Relaxed structures from a DFT study of an O vacancy near the interface of amorphous HfO2 on amorphous SiO2

They can include metastable forms and reference structures, such as a clean host or a free molecule. Learned potentials proposed many of the starting structures, and made any amorphous part.

A reaction's end (H2Hf40O149Si35), relaxed in r2SCAN:
226
Lattice="11 0 0 0 11 0 0 0 24.3671" pbc="T T T"
O 7.027 3.704 0.073
Si 7.979 2.384 0.191
Hf 8.04 7.36 0.163
Hf 3.321 10.773 0.227
O 1.209 3.275 0.573
O 0.804 8.75 0.588
O 7.005 1.271 0.929
Hf 4.33 7.609 0.907
O 9.295 2.809 1.085
Hf 10.595 4.617 1.163
O 6.243 8.016 1.223
O 1.648 0.278 1.272
O 9.038 8.727 1.404
Hf 10.819 10.425 1.406
O 8.715 5.845 1.515
Hf 7.254 10.089 1.479
O 3.99 0.898 1.875
O 3.446 9.288 1.885
O 8.991 0.152 1.984
Hf 2.234 2.108 2.073
O 0.656 5.867 2.29
O 4.159 3.385 2.522
O 3.444 6.71 2.477
Hf 5.65 1.96 2.702
O 0.147 1.375 2.897
O 5.835 10.79 2.935
O 7.368 3.023 2.988
O 0.197 9.141 3.015
Hf 9.228 1.886 3.11
O 9.814 4.122 3.236
Hf 7.901 4.982 3.243
Hf 1.632 7.641 3.228
O 7.527 9.113 3.294
O 1.503 3.45 3.412
Hf 9.331 8.274 3.406
Hf 3.731 10.459 3.512
Hf 4.013 5.093 3.677
O 5.979 5.505 3.659
O 2.539 1.006 3.924
Hf 0.388 4.983 4.338
O 8.163 0.589 4.363
O 8.363 6.665 4.354
O 10.923 7.103 4.403
O 2.755 8.76 4.482
O 5.335 1.681 4.629
O 2.191 5.978 4.593
Hf 6.68 10.074 4.847
Hf 1.12 1.966 5.003
O 10.002 2.309 5.164
O 4.691 10.167 5.234
O 3.893 3.88 5.319
O 9.256 9.099 5.302
O 7.652 4.422 5.465
O 6.149 8.156 5.477
O 4.456 6.301 5.574
O 0.29 0.147 5.687
O 1.282 3.866 5.823
Hf 6.53 6.201 5.758
O 10.186 5.295 6.037
Hf 9.21 0.32 6.063
Hf 9.833 7.303 6.21
Hf 4.131 8.369 6.16
Hf 4.441 2.18 6.343
O 2.416 1.619 6.628
Hf 9.102 3.6 6.584
Hf 2.767 5.153 6.579
O 7.295 10.632 6.699
O 8.389 1.812 7.14
O 8.068 6.812 7.068
O 0.473 8.053 7.107
Hf 0.832 10.1 7.26
O 2.768 9.668 7.397
O 3.232 6.977 7.537
O 4.87 0.538 7.552
O 5.928 2.839 7.58
O 9.8 10.31 7.765
O 3.429 3.681 7.909
O 5.093 8.748 7.925
O 0.007 3.056 7.999
O 1.259 5.521 8.008
O 5.861 5.79 7.992
Hf 6.775 0.945 8.2
Hf 1.849 2.259 8.525
O 8.79 4.233 8.49
O 0.868 0.489 8.71
Hf 1.665 7.434 8.768
Hf 7.791 6.034 8.939
Hf 4.043 10.323 8.992
Hf 5.104 3.96 9.223
Hf 10.826 4.637 9.217
O 9.799 6.498 9.238
Hf 4.89 7.32 9.322
O 3.318 1.265 9.506
O 8.418 1.139 9.632
O 0.433 8.959 9.575
O 6.121 10.461 9.604
O 3.184 8.437 9.699
Hf 10.077 10.816 9.737
O 6.924 7.576 9.809
O 3.912 5.649 10.016
O 5.92 2.238 10.103
O 6.85 4.634 10.175
O 1.361 3.546 10.284
O 1.107 6.269 10.467
Hf 7.975 2.931 10.552
O 9.064 9.241 10.611
O 9.822 3.741 10.89
Hf 10.419 7.672 10.875
Hf 7.06 9.334 10.989
O 10.803 0.927 11.154
O 3.901 10.622 11.244
O 5.124 8.347 11.261
Hf 4.196 1.757 11.382
Hf 2.582 5.024 11.426
Hf 0.228 2.643 11.911
O 8.992 6.629 11.896
Si 4.189 9.329 12.176
O 7.487 10.83 12.173
O 2.356 1.985 12.308
H 4.367 3.66 12.28
O 7.866 2.415 12.411
O 0.369 7.905 12.555
O 5.487 1.408 12.844
Si 7.058 1.129 13.016
H 4.464 3.284 12.965
O 1.015 4.372 12.98
O 3.505 5.867 12.988
O 7.258 8.182 12.97
O 2.941 8.705 12.992
Si 8.408 7.05 13.318
O 5.239 9.739 13.379
Si 1.87 1.477 13.815
O 0.33 1.913 13.785
O 2.062 10.907 13.944
Si 0.07 7.648 14.109
Si 6.171 8.666 14.137
O 7.716 5.867 14.172
O 9.658 4.185 14.273
O 9.463 7.815 14.291
Si 2.325 9.387 14.342
Si 0.252 4.611 14.433
Si 4.317 6.049 14.366
O 5.349 7.317 14.413
O 7.475 0.912 14.567
O 5.089 4.633 14.627
O 0.45 6.193 14.668
O 2.825 2.222 14.868
O 0.967 8.727 14.901
Si 8.415 4.777 15.157
O 7.053 9.379 15.293
O 3.399 9.314 15.547
O 3.459 6.293 15.74
Si 7.673 10.849 15.744
O 7.236 3.828 15.777
O 0.714 3.917 15.818
Si 5.619 3.931 15.997
O 4.955 2.474 16.284
O 9.214 10.897 16.274
Si 3.399 2.029 16.369
O 9.15 5.476 16.414
O 0.3 1.462 16.849
O 3.085 0.535 16.864
O 6.829 0.29 17.044
Si 3.354 9.964 17.025
Si 0.892 2.974 17.114
O 5.065 4.846 17.236
Si 4.192 6.228 17.195
O 2.498 2.943 17.362
O 5.306 7.379 17.434
Si 10.01 0.674 17.463
O 4.756 9.867 17.738
Si 8.938 5.745 17.984
O 2.351 9.113 17.964
O 9.144 1.83 18.238
O 7.615 6.58 18.199
Si 6.166 10.402 18.197
O 3.081 6.517 18.339
O 0.158 3.495 18.469
O 10.198 6.577 18.531
Si 6.434 7.548 18.586
O 7.009 9.064 18.556
O 10.394 10.611 18.629
O 8.711 4.364 18.781
Si 2.59 7.915 19.041
Si 9.686 3.123 19.068
O 5.973 0.304 19.5
O 1.213 7.638 19.774
Si 10.673 7.253 19.911
O 5.892 7.132 20.059
Si 9.89 10.225 20.127
O 3.645 8.406 20.185
O 9.86 8.616 20.252
O 8.412 10.792 20.431
Si 7.01 0.539 20.695
O 9.675 2.879 20.683
O 7.197 2.125 20.817
O 10.482 6.18 21.117
Si 4.714 7.573 21.082
O 10.892 10.907 21.204
Si 8.362 2.875 21.643
O 3.923 6.298 21.69
O 7.822 4.349 22.015
O 6.327 10.983 22.039
O 5.401 8.508 22.237
O 0.987 1.885 22.606
Si 0.42 0.348 22.659
O 5.202 4.247 22.65
Si 10.661 6.586 22.68
O 1.028 7.517 22.651
O 2.592 4.127 22.776
Si 3.874 5.16 22.862
Si 6.136 9.732 23.011
O 1.724 10.298 22.968
O 8.542 2.062 23.052
Si 6.687 4.648 23.147
O 9.417 7.456 23.16
Si 1.975 2.816 23.515
O 6.769 6.179 23.565
Si 1.586 8.697 23.57
O 10.767 5.335 23.713
O 7.507 9.341 23.783
O 10.443 0.055 23.882
O 3.187 8.632 23.856
O 3.109 1.808 24.096
O 3.928 5.935 24.272
O 5.274 10.261 24.3

A reaction's end (H2Hf40O149Si35), relaxed in r2SCAN:
226
Lattice="11 0 0 0 11 0 0 0 24.3671" pbc="T T T"
O 7.026 3.695 0.07
Si 7.981 2.376 0.187
Hf 8.042 7.352 0.164
Hf 3.324 10.767 0.222
O 1.211 3.266 0.571
O 0.807 8.744 0.589
O 7.007 1.263 0.925
Hf 4.333 7.605 0.903
O 9.296 2.8 1.081
Hf 10.596 4.609 1.159
O 6.247 8.01 1.224
O 1.651 0.272 1.267
O 9.039 8.718 1.406
Hf 10.822 10.421 1.407
O 8.718 5.833 1.509
Hf 7.256 10.081 1.478
O 3.992 0.892 1.871
O 3.448 9.283 1.881
O 8.992 0.144 1.984
Hf 2.236 2.1 2.071
O 0.658 5.859 2.285
O 4.162 3.379 2.517
O 3.448 6.706 2.473
Hf 5.653 1.954 2.695
O 0.148 1.363 2.892
O 5.837 10.784 2.932
O 7.37 3.016 2.984
O 0.201 9.138 3.014
Hf 9.231 1.879 3.108
O 9.817 4.113 3.232
Hf 7.906 4.975 3.24
Hf 1.635 7.636 3.222
O 7.531 9.112 3.297
O 1.503 3.44 3.409
Hf 9.335 8.273 3.409
Hf 3.733 10.453 3.508
Hf 4.019 5.089 3.671
O 5.984 5.501 3.654
O 2.542 0.999 3.921
Hf 0.392 4.975 4.331
O 8.366 6.661 4.349
O 8.168 0.585 4.365
O 10.927 7.096 4.399
O 2.759 8.752 4.477
O 5.342 1.674 4.623
O 2.195 5.971 4.586
Hf 6.68 10.075 4.846
Hf 1.125 1.959 5.004
O 10.008 2.301 5.162
O 4.691 10.165 5.232
O 3.899 3.876 5.312
O 9.266 9.095 5.306
O 7.657 4.418 5.461
O 6.152 8.156 5.474
O 4.461 6.298 5.569
O 0.298 0.14 5.695
O 1.286 3.86 5.817
Hf 6.536 6.201 5.75
O 10.19 5.287 6.029
Hf 9.219 0.312 6.064
Hf 9.841 7.294 6.209
Hf 4.134 8.366 6.157
Hf 4.448 2.175 6.335
O 2.425 1.618 6.626
Hf 9.107 3.595 6.581
Hf 2.769 5.15 6.569
O 7.3 10.629 6.698
O 8.401 1.806 7.143
O 8.073 6.808 7.062
O 0.479 8.044 7.107
Hf 0.835 10.089 7.27
O 2.774 9.668 7.393
O 3.236 6.971 7.534
O 4.88 0.539 7.551
O 5.939 2.837 7.571
O 9.801 10.314 7.776
O 3.436 3.679 7.898
O 5.099 8.745 7.922
O 0.016 3.051 7.997
O 1.262 5.512 7.999
O 5.865 5.789 7.989
Hf 6.785 0.941 8.197
Hf 1.857 2.256 8.524
O 8.803 4.237 8.483
O 0.876 0.488 8.712
Hf 1.672 7.423 8.77
Hf 7.8 6.033 8.935
Hf 4.051 10.318 8.989
Hf 5.108 3.968 9.196
Hf 10.832 4.634 9.215
O 9.806 6.499 9.229
Hf 4.899 7.321 9.322
O 3.325 1.256 9.505
O 8.424 1.146 9.646
O 0.442 8.956 9.568
O 6.133 10.462 9.597
O 3.191 8.435 9.695
Hf 10.087 10.829 9.745
O 6.934 7.577 9.804
O 3.924 5.65 10.017
O 5.918 2.246 10.101
O 6.861 4.633 10.166
O 1.36 3.541 10.28
O 1.111 6.254 10.456
Hf 7.973 2.932 10.574
O 9.079 9.253 10.624
O 9.821 3.732 10.902
Hf 10.425 7.669 10.867
Hf 7.07 9.334 10.985
O 10.838 0.936 11.156
O 3.913 10.631 11.242
O 5.133 8.357 11.253
Hf 4.232 1.771 11.354
Hf 2.602 4.995 11.42
Hf 0.25 2.659 11.915
O 8.991 6.627 11.882
H 4.853 3.803 12.045
Si 4.196 9.335 12.173
O 7.456 10.837 12.171
O 2.441 2.094 12.334
O 7.8 2.422 12.43
O 0.381 7.881 12.543
H 5.191 3.48 12.662
O 5.435 1.371 12.893
Si 7.014 1.118 13.036
O 1.003 4.396 12.983
O 3.523 5.813 12.994
O 7.258 8.174 12.967
O 2.942 8.702 12.975
Si 8.412 7.044 13.308
O 5.236 9.719 13.392
Si 1.936 1.515 13.815
O 0.386 1.911 13.775
O 2.147 10.94 13.897
Si 0.078 7.66 14.101
Si 6.171 8.646 14.141
O 7.726 5.858 14.165
O 9.673 4.187 14.286
O 9.468 7.816 14.274
Si 2.334 9.412 14.316
Si 0.263 4.633 14.445
Si 4.328 6.015 14.374
O 5.356 7.291 14.413
O 7.466 0.895 14.576
O 5.099 4.603 14.648
O 0.462 6.216 14.69
O 2.852 2.247 14.903
O 0.953 8.782 14.859
Si 8.423 4.777 15.161
O 7.057 9.36 15.297
O 3.386 9.31 15.539
O 3.468 6.271 15.745
Si 7.68 10.83 15.748
O 7.251 3.823 15.79
O 0.733 3.928 15.823
Si 5.633 3.915 16.021
O 4.975 2.459 16.333
O 9.228 10.891 16.263
Si 3.414 2.028 16.402
O 9.153 5.488 16.413
O 0.304 1.467 16.843
O 3.079 0.529 16.872
Si 3.354 9.957 17.018
O 6.855 0.271 17.058
Si 0.901 2.977 17.116
Si 4.196 6.214 17.203
O 5.078 4.839 17.253
O 2.503 2.939 17.388
O 5.305 7.37 17.445
Si 10.016 0.674 17.455
O 4.767 9.862 17.709
Si 8.943 5.747 17.985
O 2.36 9.103 17.963
O 9.146 1.829 18.228
O 7.621 6.58 18.204
Si 6.166 10.39 18.201
O 3.08 6.505 18.342
O 0.158 3.496 18.469
O 10.206 6.575 18.531
Si 6.432 7.535 18.597
O 6.999 9.053 18.581
O 10.398 10.613 18.624
O 8.712 4.362 18.775
Si 2.595 7.906 19.041
Si 9.686 3.12 19.062
O 5.96 0.296 19.501
O 1.218 7.638 19.778
Si 10.677 7.253 19.91
O 5.894 7.106 20.067
Si 9.89 10.225 20.12
O 3.656 8.399 20.18
O 9.863 8.616 20.246
O 8.41 10.792 20.419
Si 7.006 0.533 20.69
O 9.67 2.873 20.677
O 7.191 2.12 20.814
O 10.482 6.179 21.114
Si 4.716 7.562 21.084
O 10.888 10.905 21.202
Si 8.358 2.869 21.638
O 3.916 6.294 21.694
O 7.82 4.343 22.012
O 6.332 10.974 22.037
O 5.405 8.499 22.236
O 0.986 1.878 22.605
O 5.201 4.242 22.649
Si 0.418 0.342 22.657
Si 10.662 6.58 22.678
O 1.029 7.51 22.652
O 2.591 4.121 22.775
Si 3.872 5.154 22.863
O 8.542 2.055 23.047
Si 6.14 9.724 23.009
O 1.722 10.291 22.965
Si 6.686 4.641 23.145
O 9.418 7.449 23.161
Si 1.975 2.808 23.512
O 6.768 6.172 23.567
Si 1.586 8.691 23.569
O 10.769 5.326 23.708
O 7.51 9.333 23.783
O 10.443 0.049 23.882
O 3.188 8.627 23.853
O 3.112 1.8 24.09
O 3.928 5.928 24.274
O 5.277 10.252 24.298

A reaction's end (H2Hf40O149Si35), relaxed in r2SCAN:
226
Lattice="11 0 0 0 11 0 0 0 24.3671" pbc="T T T"
O 7.026 3.7 0.071
Hf 8.048 7.358 0.148
Si 7.986 2.385 0.186
Hf 3.302 10.769 0.224
O 0.77 8.737 0.513
O 1.202 3.269 0.553
O 7.013 1.271 0.928
Hf 4.333 7.617 0.898
O 9.302 2.814 1.074
O 1.617 0.279 1.249
Hf 10.607 4.633 1.157
O 6.25 8.011 1.214
Hf 10.805 10.381 1.33
O 9.056 8.729 1.385
O 8.725 5.851 1.504
Hf 7.268 10.087 1.478
O 3.981 0.891 1.863
O 3.407 9.278 1.9
O 9.019 0.158 1.962
Hf 2.225 2.108 2.059
O 0.668 5.887 2.282
O 4.191 3.392 2.488
O 3.468 6.713 2.477
Hf 5.664 1.961 2.652
O 0.183 1.454 2.915
O 5.839 10.772 2.915
O 7.381 3.025 2.982
O 0.226 9.141 2.971
Hf 9.246 1.896 3.097
O 9.835 4.136 3.227
Hf 7.915 4.987 3.241
Hf 1.675 7.664 3.235
O 7.553 9.112 3.283
O 1.562 3.494 3.394
Hf 9.363 8.276 3.394
Hf 3.748 10.465 3.517
Hf 4.027 5.082 3.663
O 5.993 5.506 3.668
O 2.555 1.012 3.916
O 8.185 0.591 4.343
Hf 0.412 5.01 4.325
O 8.389 6.673 4.343
O 10.957 7.127 4.404
O 2.768 8.774 4.509
O 5.337 1.655 4.573
O 2.218 5.991 4.596
Hf 6.699 10.075 4.835
Hf 1.118 1.988 4.966
O 10.009 2.326 5.159
O 4.709 10.172 5.246
O 3.895 3.872 5.296
O 9.28 9.105 5.279
O 7.688 4.44 5.455
O 6.17 8.162 5.479
O 0.295 0.162 5.64
O 4.478 6.299 5.599
O 1.291 3.872 5.814
Hf 6.556 6.208 5.761
O 10.212 5.322 6.024
Hf 9.218 0.336 6.056
Hf 9.857 7.331 6.209
Hf 4.163 8.369 6.194
Hf 4.439 2.148 6.273
O 2.414 1.595 6.601
Hf 9.136 3.627 6.578
Hf 2.789 5.159 6.575
O 7.317 10.645 6.673
O 8.422 1.835 7.144
O 8.095 6.835 7.076
O 0.501 8.089 7.104
Hf 0.869 10.145 7.216
O 5.957 2.869 7.421
O 2.79 9.652 7.429
O 4.876 0.572 7.568
O 3.275 6.956 7.589
O 9.839 10.287 7.729
O 3.46 3.673 7.88
O 0.045 3.084 8.016
O 1.276 5.552 7.997
O 5.907 5.765 7.986
O 5.109 8.724 7.956
Hf 6.8 0.976 8.199
Hf 1.871 2.272 8.482
O 8.843 4.277 8.476
O 0.863 0.512 8.683
Hf 1.668 7.469 8.759
Hf 7.836 6.074 8.963
Hf 4.089 10.334 9.012
Hf 5.261 3.947 9.061
Hf 10.878 4.667 9.232
O 9.833 6.531 9.252
Hf 4.869 7.305 9.386
O 3.28 1.238 9.516
O 8.47 1.102 9.602
O 0.441 8.971 9.617
O 6.158 10.45 9.556
O 3.189 8.437 9.735
Hf 10.105 10.796 9.718
O 6.896 7.575 9.837
O 6.086 2.234 9.898
O 3.985 5.6 10.127
O 6.92 4.632 10.152
H 4.018 3.351 10.319
O 1.481 3.544 10.301
Hf 8.036 2.91 10.517
O 1.098 6.289 10.467
O 9.069 9.263 10.653
O 9.892 3.739 10.865
Hf 10.434 7.686 10.91
Hf 7.062 9.362 10.981
O 10.734 0.912 11.175
O 3.98 10.676 11.249
O 5.113 8.389 11.317
Hf 4.008 1.824 11.409
Hf 2.567 5.163 11.568
Hf 0.283 2.62 11.863
O 8.953 6.665 11.872
O 7.306 10.905 12.148
H 3.544 3.611 12.217
Si 4.194 9.405 12.22
O 2.212 1.627 12.353
O 7.861 2.448 12.379
O 0.403 7.795 12.6
O 5.407 1.671 12.764
Si 6.954 1.234 12.982
O 1.007 4.369 12.962
O 7.257 8.243 12.986
O 2.873 8.899 12.996
O 3.409 6.088 13.081
Si 8.38 7.072 13.306
O 5.214 9.81 13.444
O 0.234 2.059 13.806
Si 1.682 1.368 13.896
O 7.677 5.878 14.129
Si 0.061 7.523 14.147
Si 6.174 8.732 14.156
O 1.552 10.817 14.188
O 9.583 4.142 14.283
O 9.461 7.79 14.285
Si 0.192 4.484 14.424
Si 4.295 6.147 14.428
Si 2.208 9.38 14.406
O 7.333 0.979 14.541
O 5.356 7.388 14.453
O 5.017 4.7 14.608
O 0.365 6.06 14.696
O 2.748 2.044 14.885
O 1.014 8.49 15.001
Si 8.357 4.793 15.134
O 7.068 9.44 15.3
O 3.354 9.433 15.54
O 7.176 3.838 15.726
Si 7.633 10.934 15.719
O 0.653 3.848 15.836
O 3.479 6.384 15.823
Si 5.563 3.944 15.943
O 4.921 2.475 16.188
O 9.191 10.996 16.195
Si 3.388 2.005 16.369
O 9.043 5.528 16.4
O 0.335 1.414 16.881
O 3.156 0.562 17.03
O 6.824 0.335 17.056
Si 0.901 2.939 17.136
Si 3.376 9.979 17.055
O 5.037 4.805 17.232
O 2.509 2.968 17.333
Si 4.245 6.232 17.252
Si 10 0.663 17.44
O 5.435 7.307 17.457
O 4.817 9.777 17.672
Si 8.973 5.735 17.989
O 2.385 9.119 17.995
O 9.159 1.81 18.245
Si 6.183 10.389 18.177
O 3.172 6.546 18.421
O 7.726 6.604 18.408
O 0.194 3.445 18.509
O 10.292 6.513 18.491
O 7.067 9.08 18.541
Si 6.504 7.563 18.641
O 10.325 10.546 18.572
O 8.748 4.332 18.744
Si 9.707 3.096 19.076
Si 2.619 7.936 19.086
O 5.949 0.259 19.499
O 1.229 7.638 19.782
Si 10.694 7.221 19.881
O 5.9 7.201 20.101
Si 9.867 10.184 20.09
O 9.855 8.574 20.212
O 3.638 8.453 20.252
O 8.398 10.754 20.442
Si 6.994 0.505 20.689
O 9.667 2.861 20.691
O 7.19 2.092 20.802
O 10.484 6.158 21.095
Si 4.71 7.594 21.119
O 10.895 10.887 21.14
Si 8.344 2.852 21.634
O 3.924 6.298 21.69
O 7.802 4.326 22
O 6.303 10.969 22.039
O 5.391 8.491 22.305
Si 0.42 0.337 22.597
O 0.99 1.875 22.569
O 1.04 7.5 22.607
O 5.194 4.243 22.659
Si 10.664 6.58 22.654
O 2.587 4.125 22.769
Si 3.867 5.16 22.862
O 1.725 10.292 22.919
O 8.528 2.048 23.047
Si 6.129 9.736 23.035
Si 6.683 4.639 23.142
O 9.421 7.454 23.137
Si 1.966 2.807 23.494
Si 1.585 8.692 23.517
O 6.781 6.17 23.556
O 10.772 5.34 23.701
O 10.436 0.043 23.816
O 7.511 9.354 23.79
O 3.176 8.639 23.855
O 3.098 1.798 24.081
O 3.923 5.943 24.268
O 5.267 10.262 24.324

A reaction's end (Hf40O149Si35), relaxed in r2SCAN:
224
Lattice="11 0 0 0 11 0 0 0 24.3671" pbc="T T T"
O 7.027 3.697 0.072
Si 7.982 2.379 0.188
Hf 8.042 7.354 0.162
Hf 3.32 10.768 0.22
O 1.21 3.269 0.566
O 0.801 8.744 0.572
O 7.008 1.265 0.926
Hf 4.332 7.608 0.9
O 9.298 2.804 1.082
Hf 10.598 4.613 1.157
O 6.246 8.011 1.224
O 1.644 0.275 1.26
O 9.041 8.722 1.402
Hf 10.819 10.414 1.388
O 8.719 5.838 1.511
Hf 7.258 10.084 1.478
O 3.991 0.892 1.868
O 3.438 9.281 1.881
O 8.998 0.147 1.979
Hf 2.235 2.103 2.066
O 0.661 5.864 2.283
O 4.166 3.381 2.516
O 3.452 6.707 2.473
Hf 5.654 1.955 2.696
O 0.155 1.381 2.897
O 5.836 10.785 2.931
O 7.372 3.018 2.986
O 0.204 9.138 3.003
Hf 9.233 1.882 3.106
O 9.821 4.118 3.232
Hf 7.908 4.977 3.241
Hf 1.64 7.638 3.22
O 7.534 9.114 3.295
O 1.515 3.45 3.405
Hf 9.339 8.275 3.405
Hf 3.733 10.454 3.506
Hf 4.019 5.088 3.672
O 5.985 5.501 3.658
O 2.542 1 3.916
Hf 0.396 4.981 4.331
O 8.169 0.586 4.36
O 8.368 6.663 4.35
O 10.93 7.101 4.398
O 2.757 8.755 4.479
O 5.34 1.676 4.624
O 2.198 5.975 4.588
Hf 6.681 10.074 4.846
Hf 1.123 1.963 4.992
O 10.005 2.306 5.164
O 4.692 10.16 5.228
O 3.898 3.878 5.315
O 9.269 9.096 5.302
O 7.66 4.42 5.464
O 6.154 8.154 5.473
O 4.464 6.296 5.575
O 0.294 0.144 5.682
O 1.286 3.861 5.817
Hf 6.537 6.2 5.751
O 10.192 5.292 6.027
Hf 9.214 0.321 6.062
Hf 9.839 7.297 6.206
Hf 4.133 8.361 6.154
Hf 4.449 2.182 6.338
O 2.425 1.62 6.615
Hf 9.111 3.6 6.586
Hf 2.772 5.149 6.577
O 7.301 10.633 6.695
O 8.398 1.812 7.146
O 8.073 6.808 7.065
O 0.476 8.044 7.11
Hf 0.834 10.088 7.249
O 2.774 9.667 7.384
O 4.878 0.538 7.54
O 3.231 6.972 7.536
O 5.936 2.844 7.575
O 9.805 10.31 7.765
O 3.437 3.68 7.911
O 5.094 8.739 7.92
O 0.012 3.056 8
O 1.259 5.515 7.997
O 5.865 5.787 8.001
Hf 6.779 0.949 8.2
Hf 1.843 2.256 8.505
O 8.806 4.242 8.488
O 0.883 0.479 8.697
Hf 1.665 7.422 8.776
Hf 7.801 6.04 8.941
Hf 4.046 10.316 8.972
Hf 5.125 3.97 9.221
Hf 10.841 4.643 9.226
O 9.802 6.503 9.239
Hf 4.894 7.32 9.327
O 3.328 1.268 9.49
O 8.425 1.132 9.641
O 0.431 8.956 9.576
O 6.119 10.453 9.579
O 3.189 8.433 9.696
Hf 10.093 10.817 9.735
O 6.928 7.586 9.805
O 3.924 5.638 10.014
O 5.926 2.226 10.087
O 6.869 4.627 10.168
O 1.384 3.535 10.275
O 1.099 6.254 10.457
Hf 7.987 2.927 10.56
O 9.073 9.273 10.657
O 9.835 3.732 10.894
Hf 10.423 7.672 10.881
Hf 7.06 9.351 10.983
O 10.833 0.933 11.141
O 3.9 10.612 11.239
Hf 4.195 1.749 11.342
O 5.133 8.349 11.27
Hf 2.636 4.983 11.443
Hf 0.255 2.647 11.909
O 8.977 6.647 11.891
Si 4.184 9.325 12.179
O 7.306 10.898 12.153
O 2.401 2.016 12.323
O 7.859 2.437 12.423
O 0.377 7.89 12.555
O 5.412 1.623 12.873
Si 6.971 1.207 13.028
O 1.023 4.376 12.986
O 3.538 5.826 12.984
O 7.264 8.22 12.976
O 2.937 8.687 12.99
Si 8.403 7.068 13.319
O 5.206 9.753 13.402
Si 1.903 1.483 13.819
O 0.357 1.899 13.773
O 2.112 10.912 13.927
Si 0.074 7.653 14.111
Si 6.159 8.681 14.139
O 7.721 5.878 14.17
O 9.669 4.194 14.271
O 9.467 7.824 14.288
Si 2.333 9.388 14.338
Si 0.262 4.621 14.437
Si 4.35 6.023 14.361
O 5.36 7.313 14.394
O 7.394 0.932 14.567
O 5.115 4.611 14.618
O 0.459 6.202 14.679
O 2.825 2.23 14.892
O 0.96 8.751 14.889
Si 8.421 4.784 15.151
O 7.035 9.396 15.298
O 3.394 9.302 15.554
O 3.485 6.279 15.73
Si 7.64 10.873 15.742
O 7.254 3.821 15.773
O 0.72 3.92 15.821
Si 5.634 3.917 15.991
O 9.191 10.939 16.243
O 4.965 2.465 16.301
Si 3.408 2.028 16.385
O 9.15 5.487 16.408
O 0.296 1.465 16.844
O 3.091 0.53 16.871
Si 3.351 9.958 17.029
O 6.816 0.299 17.058
Si 0.897 2.974 17.115
O 5.086 4.839 17.23
Si 4.213 6.221 17.187
Si 9.996 0.686 17.447
O 2.501 2.938 17.377
O 5.331 7.37 17.424
O 4.754 9.852 17.742
Si 8.952 5.75 17.98
O 2.347 9.111 17.97
O 9.139 1.838 18.235
O 7.643 6.598 18.215
Si 6.157 10.4 18.205
O 3.101 6.518 18.328
O 0.161 3.494 18.47
O 10.224 6.569 18.521
Si 6.445 7.55 18.586
O 7.01 9.069 18.561
O 10.369 10.607 18.604
O 8.717 4.37 18.776
Si 2.599 7.908 19.039
Si 9.688 3.127 19.066
O 5.961 0.297 19.512
O 1.229 7.619 19.778
Si 10.684 7.247 19.904
O 5.897 7.127 20.055
Si 9.887 10.223 20.109
O 3.653 8.404 20.183
O 9.874 8.614 20.236
O 8.409 10.784 20.43
Si 7.009 0.533 20.698
O 9.674 2.881 20.681
O 7.199 2.12 20.815
O 10.478 6.177 21.11
Si 4.72 7.568 21.079
O 10.894 10.909 21.182
Si 8.361 2.873 21.641
O 3.928 6.293 21.686
O 7.82 4.345 22.015
O 6.332 10.981 22.047
O 5.407 8.502 22.235
Si 0.42 0.343 22.641
O 0.988 1.879 22.597
O 1.03 7.509 22.641
O 5.202 4.241 22.652
Si 10.66 6.581 22.673
O 2.592 4.123 22.77
Si 3.873 5.156 22.859
O 8.544 2.059 23.049
Si 6.139 9.726 23.012
O 1.724 10.292 22.952
Si 6.686 4.642 23.147
O 9.418 7.45 23.157
Si 1.975 2.81 23.507
O 6.767 6.173 23.568
Si 1.587 8.692 23.555
O 10.768 5.329 23.706
O 3.186 8.629 23.849
O 7.509 9.335 23.785
O 10.443 0.046 23.864
O 3.11 1.802 24.088
O 3.925 5.934 24.267
O 5.273 10.25 24.302
